Relaxed structures: AgAuSnO2

In AgAuSnO2, every Sn atom was replaced by Ca, Ge or Cd. Each began in the structure of AgAuSnO2, and the atoms and the lattice relaxed within its symmetry.

AgAuSnO2 (C2/c), relaxed in HSE06 (VASP):
{"group": "C2/c", "cell": {"a": 8.291, "b": 9.227, "c": 5.942, "beta": 130.65}, "sites": [["Ag", "4d", 0.25, 0.25, 0.5], ["Au", "4a", 0, 0, 0], ["O", "8f", 0.1853, 0.4486, 0.252], ["Sn", "4e", 0, 0.3929, 0.75]]}

AgAuCaO2 (C2/c), relaxed in PBEsol (VASP):
{"group": "C2/c", "cell": {"a": 8.614, "b": 8.264, "c": 6.231, "beta": 131.49}, "sites": [["Ag", "4d", 0.25, 0.25, 0.5], ["Au", "4a", 0, 0, 0], ["Ca", "4e", 0, 0.4012, 0.75], ["O", "8f", 0.1994, 0.4317, 0.228]]}

AgAuGeO2 (C2/c), relaxed in PBEsol (VASP):
{"group": "C2/c", "cell": {"a": 7.862, "b": 8.891, "c": 5.6, "beta": 128.0}, "sites": [["Ag", "4d", 0.25, 0.25, 0.5], ["Au", "4a", 0, 0, 0], ["Ge", "4e", 0, 0.4007, 0.75], ["O", "8f", 0.1762, 0.4514, 0.2397]]}

AgAuGeO2 (C2/c), relaxed in HSE06 (VASP):
{"group": "C2/c", "cell": {"a": 7.898, "b": 9.257, "c": 5.757, "beta": 128.54}, "sites": [["Ag", "4d", 0.25, 0.25, 0.5], ["Au", "4a", 0, 0, 0], ["Ge", "4e", 0, 0.4117, 0.75], ["O", "8f", 0.1774, 0.4506, 0.2508]]}

AgAuCdO2 (C2/c), relaxed in PBEsol (VASP):
{"group": "C2/c", "cell": {"a": 8.447, "b": 9.313, "c": 6.071, "beta": 133.39}, "sites": [["Ag", "4a", 0, 0, 0], ["Au", "4d", 0.25, 0.25, 0.5], ["Cd", "4e", 0, 0.3216, 0.75], ["O", "8f", 0.2221, 0.162, 0.7766]]}

AgAuCdO2 (C2/c), relaxed in HSE06 (VASP):
{"group": "C2/c", "cell": {"a": 8.688, "b": 9.759, "c": 6.074, "beta": 133.76}, "sites": [["Ag", "4b", 0, 0.5, 0], ["Au", "4d", 0.25, 0.25, 0.5], ["Cd", "4e", 0, 0.1949, 0.75], ["O", "8f", 0.2181, 0.337, 0.1665]]}

AgAuGeO2 (C2/c), held on the lattice of AgAuSnO2, relaxed in r2SCAN (VASP):
{"group": "C2/c", "cell": {"a": 8.26, "b": 9.132, "c": 5.871, "beta": 130.14}, "sites": [["Ag", "4d", 0.25, 0.25, 0.5], ["Au", "4a", 0, 0, 0], ["Ge", "4e", 0, 0.4101, 0.75], ["O", "8f", 0.1791, 0.4532, 0.2553]]}

AgAuGeO2 (C2/c), held on the lattice of AgAuSnO2, relaxed in PBEsol (VASP):
{"group": "C2/c", "cell": {"a": 8.231, "b": 8.854, "c": 5.816, "beta": 129.93}, "sites": [["Ag", "4d", 0.25, 0.25, 0.5], ["Au", "4a", 0, 0, 0], ["Ge", "4e", 0, 0.4041, 0.75], ["O", "8f", 0.1797, 0.4532, 0.2482]]}

AgAuGeO2 (C2/c), held on the lattice of AgAuSnO2, relaxed in HSE06 (VASP):
{"group": "C2/c", "cell": {"a": 8.291, "b": 9.227, "c": 5.941, "beta": 130.65}, "sites": [["Ag", "4d", 0.25, 0.25, 0.5], ["Au", "4a", 0, 0, 0], ["Ge", "4e", 0, 0.4142, 0.75], ["O", "8f", 0.1811, 0.4528, 0.2629]]}
